Relaxed structures: In0.5Al0.3125Ga0.1875Sb/In0.8125Al0.1875Sb on In0.8125Al0.1875Sb(001)

Each layer is strained to the substrate's lattice, and an alloy is one quasirandom cell.

Bulk In0.5Al0.3125Ga0.1875Sb, strained in its (001) plane (5 Al, 3 Ga, 8 In and 16 Sb atoms), relaxed in r2SCAN+rVV10:
32
Lattice="9.1344 0 0 0 9.1344 0 0 0 12.395" pbc="T T T"
Al 0.033 4.604 0.814
Al 4.536 4.6 0.821
In 0.034 9.098 0.82
Al 4.534 9.097 0.827
Sb 6.852 4.671 2.227
Sb 2.285 4.575 2.327
Sb 6.759 9.031 2.324
Sb 2.377 9.125 2.424
Al 2.31 2.312 3.837
In 6.819 2.314 3.828
Ga 2.309 6.821 3.83
Ga 6.82 6.819 3.818
Sb 9.13 6.849 5.222
Sb 0.093 2.282 5.329
Sb 4.567 6.76 5.317
Sb 4.467 2.378 5.426
In 0.031 4.603 6.926
Al 4.536 4.604 6.925
In 0.035 9.096 6.927
In 4.536 9.101 6.925
Sb 6.756 4.572 8.42
Sb 6.852 0.002 8.52
Sb 2.378 4.672 8.526
Sb 2.287 9.03 8.624
In 2.316 2.312 10.117
In 6.818 2.318 10.116
Ga 2.317 6.819 10.116
In 6.822 6.822 10.115
Sb 0.103 6.757 11.612
Sb -0.001 2.378 11.724
Sb 4.467 6.848 11.712
Sb 4.567 2.282 11.824

A superlattice of the two layers (14 Al, 5 Ga, 29 In and 48 Sb atoms), relaxed in r2SCAN:
96
Lattice="9.1344 0 0 0 9.1344 0 0 0 37.9315" pbc="T T T"
Al 4.57 4.602 0.758
Al 9.132 4.606 0.754
In 0.002 9.095 0.756
Al 4.57 9.093 0.769
Sb 2.286 4.592 2.238
Sb 6.85 4.647 2.216
Sb 6.76 9.047 2.312
Sb 2.377 9.109 2.334
Al 2.312 2.311 3.755
In 6.821 2.31 3.834
Ga 2.309 6.82 3.776
Ga 6.82 6.816 3.785
Sb 0.001 6.847 5.19
Sb 0.116 2.28 5.296
Sb 4.561 6.759 5.286
Sb 4.446 2.375 5.393
In 0.039 4.601 6.903
Al 4.529 4.601 6.901
In 0.044 9.094 6.905
In 4.53 9.099 6.906
Sb 6.756 4.569 8.402
Sb 6.854 0.004 8.503
Sb 2.38 4.671 8.518
Sb 2.287 9.028 8.62
In 2.316 2.312 10.117
In 6.815 2.319 10.114
Ga 2.319 6.816 10.118
In 6.821 6.821 10.109
Sb 0.105 6.756 11.621
Sb -0.001 2.379 11.73
Sb 4.465 6.846 11.722
Sb 4.565 2.282 11.833
Al 0.04 4.604 13.224
Al 4.531 4.598 13.236
In 0.04 9.1 13.231
Al 4.528 9.097 13.24
Sb 6.854 4.676 14.632
Sb 6.758 9.024 14.728
Sb 2.284 4.566 14.764
Sb 2.379 -0.001 14.858
In 6.823 2.312 16.218
Ga 6.821 6.818 16.237
Al 2.313 2.311 16.306
Ga 2.309 6.822 16.266
Sb 9.123 6.857 17.661
Sb 0.057 2.272 17.77
Sb 4.574 6.753 17.755
Sb 4.513 2.384 17.865
Al 4.574 4.604 19.385
In 9.121 4.603 19.357
In 4.578 9.099 19.359
In 9.121 9.094 19.395
Sb 2.361 4.596 20.901
Sb 6.768 4.66 20.961
Sb 2.3 9.119 21.006
Sb 6.829 9.044 21.065
In 2.319 2.323 22.577
In 6.818 2.316 22.578
In 2.312 6.823 22.624
Al 6.817 6.82 22.59
Sb 9.039 6.84 24.121
Sb 0.002 2.292 24.181
Sb 4.659 6.765 24.221
Sb 4.568 2.373 24.283
Al 4.584 4.583 25.81
In 9.12 4.582 25.812
In 4.581 9.121 25.812
In 9.117 9.118 25.81
Sb 2.373 4.58 27.355
Sb 6.762 4.567 27.38
Sb 6.841 0.003 27.482
Sb 2.291 9.128 27.456
In 2.319 2.32 29.078
In 6.818 2.319 29.083
In 2.318 6.82 29.076
In 6.816 6.819 29.081
Sb 9.125 2.302 30.697
Sb 0 6.834 30.681
Sb 4.58 2.367 30.801
Sb 4.567 6.771 30.786
Al 4.585 4.579 32.338
In 9.111 9.126 32.33
In 9.114 4.577 32.362
In 4.585 9.128 32.365
Sb 2.384 4.557 33.866
Sb 2.272 0.015 33.966
Sb 6.748 4.649 33.952
Sb 6.857 9.052 34.05
In 2.312 6.821 35.54
In 2.318 2.319 35.587
In 6.819 2.313 35.577
Al 6.818 6.82 35.563
Sb 9.06 6.751 37.072
Sb 9.132 2.38 37.196
Sb 4.637 6.851 37.171
Sb 4.573 2.278 37.297
